Relaxed structures: Pm-3m AuZn(111) on Fm-3m Cu(111)

1 cell of AuZn(111) on 3 of Cu(111), with [1-10] along [1-21]; the film is strained by −1.6% and −1.6% in the plane and +1.8% along its normal. The learned potential PET-MAD placed the film on the substrate, for up to three pairs of terminations. DFT then relaxed up to 6 Å on each side of the interface, with the rest of the substrate held and the rest of the film rigid, and the same atoms of each slab alone.

The interface (7 Au, 18 Cu and 7 Zn atoms), relaxed in r2SCAN+rVV10:
32
Lattice="0 4.3716 0 -3.7859 -2.1858 0 0 0 38.4" pbc="T T F"
Cu -3.785 0.724 7.468
Cu -1.261 0.724 7.468
Cu -2.523 2.909 7.468
Cu -2.524 1.452 9.496
Cu 0 1.452 9.496
Cu -1.262 3.638 9.496
Cu -2.519 0.002 11.528
Cu -3.781 2.188 11.528
Cu -1.257 2.188 11.528
Cu -2.519 -1.451 13.572
Cu -1.26 0.73 13.572
Cu 0 2.92 13.575
Cu -3.784 -0.722 15.615
Cu -1.262 -0.722 15.629
Cu -2.523 1.464 15.6
Cu -3.762 -2.166 17.655
Cu -2.544 0.025 17.654
Cu -1.271 2.166 17.654
Zn -1.255 3.642 19.584
Au -2.522 1.444 20.052
Zn -3.771 -0.726 21.095
Au -1.229 -0.706 22.164
Zn -2.49 1.479 22.901
Au -3.756 -0.718 23.91
Zn -1.228 3.662 24.815
Au -2.49 1.476 25.738
Zn -3.754 -0.709 26.692
Au -1.23 3.661 27.62
Zn -2.494 1.475 28.383
Au -3.754 -0.713 29.529
Zn -1.23 3.66 30.553
Au -2.492 1.472 30.973

The strained slab of Pm-3m AuZn(111) alone (7 Au and 7 Zn atoms), relaxed in r2SCAN+rVV10:
14
Lattice="0 4.3716 0 -3.7859 -2.1858 0 0 0 25.6" pbc="T T F"
Zn -1.244 3.646 7.064
Au -2.506 1.458 7.645
Zn -3.764 -0.724 8.562
Au -1.224 -0.704 9.748
Zn -2.487 1.48 10.491
Au -3.767 -0.738 11.443
Zn -1.236 3.649 12.385
Au -2.498 1.463 13.308
Zn -3.762 -0.721 14.263
Au -1.238 3.648 15.19
Zn -2.502 1.463 15.954
Au -3.761 -0.726 17.099
Zn -1.238 3.647 18.123
Au -2.499 1.46 18.544

The interface (7 Au, 18 Cu and 7 Zn atoms), relaxed in r2SCAN+rVV10:
32
Lattice="0 4.3716 0 -3.7859 -2.1858 0 0 0 38.4" pbc="T T F"
Cu -3.785 0.724 7.332
Cu -1.261 0.724 7.332
Cu -2.523 2.909 7.332
Cu -2.524 1.452 9.359
Cu 0 1.452 9.359
Cu -1.262 3.638 9.359
Cu -2.519 0.002 11.392
Cu -3.781 2.188 11.392
Cu -1.257 2.188 11.392
Cu -2.523 -1.453 13.438
Cu -3.783 0.735 13.442
Cu -1.26 0.735 13.43
Cu -1.265 -0.712 15.48
Cu -2.518 1.464 15.479
Cu -0.008 1.46 15.479
Cu -2.526 0.037 17.515
Cu -0.021 -0.004 17.52
Cu -1.241 2.182 17.516
Au -2.517 -1.443 19.653
Zn -3.779 0.741 19.745
Au -1.267 0.725 21.173
Zn -2.522 -1.447 22.215
Au -3.784 0.743 22.964
Zn -1.253 0.754 23.936
Au -2.513 -1.43 24.857
Zn -3.775 0.756 25.78
Au -1.252 0.753 26.727
Zn -2.514 -1.432 27.661
Au -3.775 0.751 28.422
Zn -1.253 0.755 29.652
Au -2.516 -1.429 30.499
Zn -3.78 0.757 31.109

The strained slab of Pm-3m AuZn(111) alone (7 Au and 7 Zn atoms), relaxed in r2SCAN+rVV10:
14
Lattice="0 4.3716 0 -3.7859 -2.1858 0 0 0 25.6" pbc="T T F"
Au -2.537 2.902 7.069
Zn -0.018 2.893 7.454
Au -1.286 0.697 8.504
Zn -2.529 -1.454 9.658
Au -3.783 0.746 10.402
Zn -1.254 0.755 11.332
Au -2.52 -1.438 12.287
Zn -3.782 0.748 13.21
Au -1.259 0.745 14.157
Zn -2.521 -1.44 15.091
Au -3.783 0.743 15.852
Zn -1.261 0.747 17.081
Au -2.524 -1.437 17.928
Zn -0.002 2.936 18.538
